Relaxed point defects in PaAuO4 (I4/mcm)

Each is one defect in a periodic cell, named by the atoms that it adds and removes. Nearby atoms may have rearranged, and its site needn't be the most stable one. Unless it was free, the lattice is the bulk crystal's, which may come from another functional.

One O vacancy (Au10O39Pa10), relaxed in r2SCAN:
59
Lattice="8.1383 2.7128 -5.2091 -2.7128 8.1383 -5.2091 -2.7128 8.1383 5.2091" pbc="T T T"
O 3.719 9.885 -8.968
O 4.549 12.672 -8.862
O 6.391 7.146 -6.661
O 4.428 9.094 -6.663
O 1.723 9.829 -6.668
O 3.687 11.806 -6.647
Au 5.419 8.138 -5.217
Au -0.011 8.154 -5.198
Au 2.696 10.82 -5.235
Au -0.038 13.514 -5.193
Au 2.702 16.265 -5.204
O 4.476 3.697 -3.758
O 1.735 4.432 -3.803
O -1.746 6.406 -3.765
O 3.689 6.366 -3.816
O 0.98 7.152 -3.77
O 6.418 7.202 -3.766
O 4.438 9.11 -3.771
O 1.762 9.836 -3.757
O 3.65 11.843 -3.848
O 0.88 12.485 -3.757
O -1.064 14.456 -3.765
O 1.698 15.267 -3.8
O -0.941 9.143 -3.748
Pa 2.689 2.725 -2.582
Pa 0.011 5.415 -2.595
Pa 5.464 5.392 -2.623
Pa 2.764 8.079 -2.624
Pa -2.703 8.152 -2.602
Pa 0.108 10.782 -2.551
Pa 5.341 10.943 -2.589
Pa 2.753 13.555 -2.609
Pa -2.808 13.68 -2.562
Pa 0.008 16.271 -2.616
O 4.339 12.542 -1.591
O 1.026 3.762 -1.463
O -3.665 11.852 -1.464
O -1.016 12.564 -1.548
O 0.952 14.532 -1.484
O 1.701 1.003 -1.422
O 3.703 4.44 -1.427
O 1.753 6.411 -1.429
O 4.465 7.125 -1.449
O -0.988 7.163 -1.432
O 1.004 9.091 -1.419
O 3.685 9.847 -1.429
O -1.702 9.898 -1.446
O 1.725 11.791 -1.416
O -1.771 15.304 -1.436
Au -0.025 13.534 -0.059
Au -0.005 8.135 0.015
Au 2.735 10.845 0.018
Au -2.697 10.874 -0.017
Au 0.226 2.948 0.224
O 0.995 9.103 1.443
O -1.733 9.896 1.434
O -3.687 11.849 1.421
O -1.019 7.205 1.462
O -1.75 6.424 3.797
